Relaxed crystal structures

Ti6PdGaN2 (Fm-3m), relaxed in r2SCAN:
{"group": "Fm-3m", "cell": {"a": 8.184}, "sites": [["Ti", "24d", 0, 0.25, 0.25], ["Pd", "4a", 0, 0, 0], ["Ga", "4b", 0.5, 0.5, 0.5], ["N", "8c", 0.25, 0.25, 0.25]]}

Ti6PdGaN2 (Amm2), relaxed in r2SCAN:
{"group": "Amm2", "cell": {"a": 8.286, "b": 3.055, "c": 10.751}, "sites": [["Pd", "2a", 0, 0, 0.245], ["Ga", "2b", 0.5, 0, 0.7377], ["Ti", "2a", 0, 0, 0.9506], ["Ti", "2b", 0.5, 0, 0.0346], ["Ti", "4c", 0.2048, 0, 0.6198], ["Ti", "4c", 0.2948, 0, 0.3702], ["N", "4c", 0.2503, 0, -0.0074]]}
